Relaxed point defects in Cd2Ge2As3P (C2)

Each is one defect in a periodic cell, named by the atoms that it adds and removes. Nearby atoms may have rearranged, and its site needn't be the most stable one. Unless it was free, the lattice is the bulk crystal's, which may come from another functional.

Bi in place of one Ge atom (As18BiCd12Ge11P6, charge -1), loosely relaxed in r2SCAN+rVV10:
48
Lattice="-3.5676 8.8811 -5.2092 3.5676 8.8811 5.2092 5.4028 0 -10.4432" pbc="T T T"
As 3.086 4.486 -11.902
As 3.088 10.336 -11.862
Cd 0.964 8.944 -11.222
As 5.219 13.635 -10.453
As 5.39 7.491 -10.442
Cd 3.339 5.947 -9.677
Cd 3.465 11.765 -9.704
As 1.428 7.594 -8.98
Bi 5.974 3.27 -8.622
Ge 5.908 8.893 -8.525
Ge 5.898 14.859 -8.477
P 4.051 16.165 -7.88
P 4.076 10.163 -7.827
P 3.622 4.362 -7.728
Ge 2.166 8.994 -7.16
Ge 2.23 14.88 -7.195
Ge 1.871 3.125 -7.078
As 6.523 7.35 -6.772
As 0.405 10.545 -6.578
Cd 4.476 5.887 -5.939
Cd -1.542 8.956 -5.884
Cd 4.811 11.677 -5.942
As 3.115 13.673 -5.276
As 2.652 1.754 -5.214
As 2.659 7.623 -5.206
Cd 6.985 8.802 -4.618
Cd 0.793 5.868 -4.508
Cd 1.387 11.87 -4.521
As 5.094 4.503 -3.784
As -1.2 7.417 -3.785
As -0.539 13.467 -3.842
As 5.05 10.396 -3.678
Ge 3.232 3.054 -3.231
Ge 3.221 8.898 -3.222
Ge 3.194 14.962 -3.217
P 1.351 4.268 -2.602
P 1.332 10.106 -2.635
P 1.409 16.291 -2.574
Ge -0.53 2.971 -2.115
Ge -0.518 8.839 -1.961
Ge -0.42 14.977 -2.036
As 3.899 7.409 -1.442
As 3.536 13.403 -1.399
Cd 1.528 11.832 -0.78
Cd 1.953 5.83 -0.652
As -0.09 1.528 -0.242
Cd 4.369 8.901 0.677
As 2.298 10.407 1.281

Bi in place of one Ge atom (As18BiCd12Ge11P6, atomic moments summing to 0.5 μB), loosely relaxed in r2SCAN+rVV10:
48
Lattice="-3.5676 8.8811 -5.2092 3.5676 8.8811 5.2092 5.4028 0 -10.4432" pbc="T T T"
As 3.046 4.505 -11.921
As 3.123 10.265 -11.674
Cd 0.971 8.874 -11.162
As 5.332 13.609 -10.449
Cd 3.417 5.984 -9.775
Cd 3.545 11.838 -9.625
As 1.464 7.523 -8.971
Bi 5.928 3.089 -8.477
Ge 5.933 8.929 -8.484
Ge 5.922 14.896 -8.485
P 4.053 16.146 -7.851
P 3.726 4.466 -7.769
P 4.088 10.172 -7.787
Ge 2.182 8.977 -7.172
Ge 2.202 14.892 -7.191
Ge 2.012 3.096 -7.132
As 6.554 7.413 -6.706
As 0.368 10.487 -6.64
Cd 4.53 5.943 -5.893
Cd -1.584 8.915 -5.93
Cd 4.674 11.816 -5.938
As 2.701 1.749 -5.23
As 2.669 7.651 -5.193
As 2.839 13.594 -5.235
Cd 0.799 5.915 -4.498
Cd 6.996 8.841 -4.546
Cd 1.038 11.825 -4.494
As 5.104 4.51 -3.777
As -1.189 7.468 -3.774
As -0.832 13.513 -3.826
As 5.064 10.446 -3.74
Ge 3.238 3.058 -3.252
Ge 3.232 8.958 -3.23
Ge 3.221 14.906 -3.228
P 1.354 4.275 -2.624
P 1.337 10.146 -2.607
P 1.405 16.21 -2.602
Ge -0.541 3.017 -2.093
Ge -0.456 14.974 -1.978
Ge -0.481 8.854 -1.924
As 3.917 7.472 -1.447
As 3.702 13.393 -1.404
Cd 1.952 5.894 -0.752
Cd 1.702 11.839 -0.761
As -0.09 1.557 -0.238
As 0.047 7.531 0.03
Cd 4.402 8.911 0.701
As 2.341 10.411 1.33

Bi in place of one Ge atom (As36BiCd24Ge23P12, charge +1), relaxed in r2SCAN+rVV10:
96
Lattice="-0.8662 8.8811 -10.4308 12.538 -5.9207 -0.0247 -7.1352 -5.9207 -10.4184" pbc="T T T"
As 0.624 -1.392 -19.423
As -5.622 1.565 -19.424
Ge 1.22 0.07 -17.582
Ge -4.908 2.967 -17.583
As -0.61 1.554 -17.048
As 5.796 -1.554 -16.886
Cd 3.668 -3.006 -16.369
Cd -2.566 -0.04 -16.356
As 1.841 -1.255 -15.644
As -4.415 1.672 -15.595
Cd -0.051 -2.967 -14.934
Cd -6.334 -0.002 -14.899
Cd -0.059 2.972 -14.911
Cd 6.25 0.049 -14.846
As 4.21 -4.391 -14.209
As -2.031 -1.422 -14.196
As 4.22 1.553 -14.212
As -2.041 4.528 -14.21
Ge 2.351 -5.853 -13.677
Ge -3.895 -2.883 -13.671
Ge 2.37 0.075 -13.67
Ge -3.88 3.049 -13.661
P 0.48 -4.601 -13.046
P 6.766 -1.659 -13.025
P -5.777 -1.643 -13.02
P 0.493 1.327 -13.044
Ge 4.855 -8.801 -12.499
Ge -1.39 -5.857 -12.406
Ge 4.876 -2.898 -12.412
Ge -1.383 0.08 -12.403
Ge 4.875 3.043 -12.405
Ge -1.386 6.001 -12.394
As 3.005 -7.362 -11.889
As -3.243 -4.379 -11.867
As 3.03 -1.417 -11.866
As 9.266 1.524 -11.913
As -3.23 1.559 -11.865
As 3.013 4.506 -11.874
Cd 0.998 -8.882 -11.166
Cd -5.21 -5.942 -11.181
Cd 7.276 -5.863 -11.224
Cd 1.023 -2.951 -11.188
Cd 7.269 -0.002 -11.154
Cd 1.015 2.968 -11.162
As 5.295 -10.286 -10.63
As -0.875 -7.18 -10.426
As 5.39 -4.22 -10.432
As -0.833 -1.229 -10.428
As 5.396 1.706 -10.439
As -0.862 4.675 -10.424
Cd 3.443 -5.865 -9.787
Cd -2.647 -3.012 -9.724
Cd 3.512 0.002 -9.712
Cd 9.666 2.9 -9.722
Cd -2.758 2.981 -9.714
Cd 3.498 5.925 -9.72
As -4.512 -1.284 -9.057
As 1.476 -4.341 -9.002
As 7.789 -1.414 -9.007
As 1.532 1.561 -9.002
Bi 5.955 -8.806 -8.478
Ge -0.337 -5.855 -8.455
Ge 5.935 -2.884 -8.467
Ge 5.921 3.036 -8.47
Ge -0.33 6.003 -8.457
Ge -0.316 0.095 -8.449
P 3.844 -7.421 -7.796
P -2.208 -4.613 -7.798
P 4.055 -1.642 -7.837
P 10.311 1.309 -7.85
P -2.177 1.37 -7.823
P 4.045 4.285 -7.841
Ge 8.498 -5.783 -7.178
Ge 2.176 -2.88 -7.194
Ge 8.429 0.07 -7.196
Ge 2.177 3.038 -7.19
As 6.579 -4.393 -6.673
As 0.321 -1.411 -6.654
As 6.574 1.544 -6.665
As 0.338 4.527 -6.648
Cd 10.86 -2.899 -5.985
Cd 4.576 0.002 -5.958
Cd 4.569 -5.883 -5.901
Cd -1.67 -2.951 -5.94
As 8.988 -7.166 -5.238
As 2.682 -4.2 -5.212
As 8.951 -1.256 -5.228
As 2.7 1.708 -5.218
Cd 7.064 -2.966 -4.518
Cd 0.818 0.001 -4.502
As 11.346 -4.376 -3.869
As 5.085 -1.409 -3.8
Ge 9.498 -5.83 -3.266
Ge 3.236 -2.88 -3.249
P 7.615 -4.594 -2.631
P 1.354 -1.642 -2.627

Bi in place of one Ge atom (As18BiCd12Ge11P6, charge +1), relaxed in HSE06:
48
Lattice="-3.5676 8.8811 -5.2092 3.5676 8.8811 5.2092 5.4028 0 -10.4432" pbc="T T T"
As 3.011 4.507 -11.916
As 3.109 10.302 -11.689
Cd 0.973 8.857 -11.137
As 5.418 7.595 -10.417
Cd 3.452 5.964 -9.783
Cd 3.557 11.896 -9.632
As 1.487 7.481 -8.967
Bi 5.95 3.028 -8.481
Ge 5.927 8.958 -8.474
Ge 5.923 14.908 -8.474
P 3.871 4.4 -7.806
P 4.062 10.181 -7.812
P 4.045 16.132 -7.835
Ge 2.095 3.051 -7.164
Ge 2.176 8.966 -7.185
Ge 2.179 14.894 -7.188
As 6.569 7.438 -6.702
As 0.338 10.451 -6.669
As 0.255 4.515 -6.638
Cd 4.559 5.95 -5.896
Cd -1.625 8.894 -5.945
Cd 4.603 11.837 -5.946
As 2.71 1.742 -5.223
As 2.68 7.655 -5.208
As 2.748 13.583 -5.227
Cd 0.803 5.935 -4.496
Cd 6.983 8.833 -4.513
Cd 0.948 11.792 -4.514
As 5.09 4.518 -3.77
As -1.195 7.482 -3.772
As 5.057 10.445 -3.768
As -0.947 13.484 -3.808
Ge 3.232 3.06 -3.252
Ge 3.229 8.96 -3.242
Ge 3.221 14.887 -3.236
P 1.354 4.287 -2.617
P 1.356 10.175 -2.597
P 1.38 16.161 -2.618
Ge -0.547 3.066 -2.068
Ge -0.472 8.897 -1.955
Ge -0.477 14.948 -1.944
As 3.902 7.478 -1.454
Cd 1.904 5.938 -0.754
Cd 1.832 11.842 -0.736
As -0.109 1.598 -0.194
As 0.003 13.593 0.002
Cd 4.403 8.901 0.695
As 2.368 10.41 1.39

Bi in place of one Ge atom (As18BiCd12Ge11P6, atomic moments summing to 0.5 μB), relaxed in HSE06:
48
Lattice="-3.5676 8.8811 -5.2092 3.5676 8.8811 5.2092 5.4028 0 -10.4432" pbc="T T T"
As 3.044 4.501 -11.927
As 3.117 10.271 -11.7
Cd 0.971 8.878 -11.155
As 5.334 13.615 -10.449
Cd 3.419 5.981 -9.782
Cd 3.539 11.836 -9.643
As 1.465 7.518 -8.965
Bi 5.924 3.091 -8.476
Ge 5.932 8.932 -8.482
Ge 5.922 14.896 -8.484
P 4.054 16.14 -7.85
P 3.744 4.455 -7.776
P 4.087 10.172 -7.79
Ge 2.185 8.977 -7.174
Ge 2.202 14.892 -7.193
Ge 2.024 3.096 -7.139
As 6.557 7.413 -6.711
As 0.369 10.48 -6.649
Cd 4.53 5.941 -5.891
Cd -1.59 8.918 -5.922
Cd 4.67 11.818 -5.929
As 2.699 1.758 -5.23
As 2.67 7.658 -5.195
As 2.831 13.603 -5.234
Cd 7 8.842 -4.551
Cd 0.798 5.914 -4.506
Cd 1.028 11.824 -4.501
As 5.103 4.508 -3.772
As -1.187 7.465 -3.768
As -0.852 13.498 -3.812
As 5.064 10.44 -3.735
Ge 3.238 3.059 -3.251
Ge 3.231 8.956 -3.231
Ge 3.219 14.908 -3.228
P 1.356 4.273 -2.621
P 1.339 10.142 -2.605
P 1.401 16.204 -2.601
Ge -0.536 3.02 -2.084
Ge -0.457 14.97 -1.977
Ge -0.481 8.859 -1.927
As 3.917 7.467 -1.454
As 3.713 13.389 -1.415
Cd 1.951 5.895 -0.738
Cd 1.711 11.84 -0.75
As -0.084 1.578 -0.218
As 0.044 7.543 0.029
Cd 4.4 8.91 0.694
As 2.344 10.41 1.346

Bi in place of one Ge atom (As18BiCd12Ge11P6, charge -1), relaxed in HSE06:
48
Lattice="-3.5676 8.8811 -5.2092 3.5676 8.8811 5.2092 5.4028 0 -10.4432" pbc="T T T"
As 3.078 4.49 -11.916
As 3.091 10.329 -11.864
Cd 0.965 8.943 -11.212
As 5.23 13.641 -10.456
As 5.392 7.498 -10.436
Cd 3.345 5.937 -9.693
Cd 3.471 11.77 -9.713
As 1.433 7.578 -8.986
Bi 5.973 3.25 -8.599
Ge 5.912 8.894 -8.52
Ge 5.902 14.867 -8.485
P 4.05 16.153 -7.877
P 4.077 10.156 -7.827
P 3.64 4.356 -7.74
Ge 2.168 8.988 -7.171
Ge 2.226 14.879 -7.197
Ge 1.891 3.124 -7.091
As 6.529 7.353 -6.767
As 0.403 10.531 -6.594
Cd 4.476 5.884 -5.939
Cd -1.556 8.962 -5.879
Cd 4.796 11.697 -5.939
As 3.084 13.672 -5.272
As 2.653 1.763 -5.216
As 2.66 7.635 -5.21
Cd 6.992 8.808 -4.615
Cd 0.792 5.872 -4.516
Cd 1.338 11.867 -4.525
As 5.097 4.501 -3.784
As -1.195 7.424 -3.781
As -0.584 13.462 -3.83
As 5.047 10.399 -3.681
Ge 3.234 3.056 -3.233
Ge 3.222 8.901 -3.225
Ge 3.197 14.957 -3.219
P 1.353 4.263 -2.603
P 1.332 10.101 -2.633
P 1.412 16.278 -2.572
Ge -0.532 2.978 -2.105
Ge -0.513 8.838 -1.954
Ge -0.42 14.975 -2.034
As 3.904 7.414 -1.449
As 3.555 13.394 -1.41
Cd 1.549 11.832 -0.773
Cd 1.957 5.839 -0.653
As -0.087 1.558 -0.22
Cd 4.37 8.9 0.679
As 2.303 10.405 1.299
